Relaxed crystal structures

Bi3AsS3 (R3m), relaxed in r2SCAN:
{"group": "R3m", "cell": {"a": 4.067, "c": 40.712}, "sites": [["S", "3a", 0, 0, 0], ["Bi", "3a", 0, 0, 0.7109], ["S", "3a", 0, 0, 0.413], ["Bi", "3a", 0, 0, 0.1501], ["As", "3a", 0, 0, 0.8531], ["S", "3a", 0, 0, 0.5861], ["Bi", "3a", 0, 0, 0.2871]]}

TlDy3Te2 (Immm), relaxed in r2SCAN:
{"group": "Immm", "cell": {"a": 4.276, "b": 6.165, "c": 13.348}, "sites": [["Tl", "2a", 0, 0, 0], ["Dy", "2d", 0.5, 0, 0.5], ["Dy", "4j", 0.5, 0, 0.1605], ["Te", "4i", 0, 0, 0.3302]]}

TlDy3Te2 (C2/m), relaxed in r2SCAN:
{"group": "C2/m", "cell": {"a": 7.554, "b": 13.089, "c": 7.6, "beta": 109.31}, "sites": [["Tl", "4g", 0, 0.168, 0], ["Te", "2b", 0, 0.5, 0], ["Te", "2c", 0, 0, 0.5], ["Te", "4h", 0, 0.338, 0.5], ["Dy", "4i", 0.2346, 0, 0.2346], ["Dy", "8j", 0.2509, 0.3287, 0.238]]}
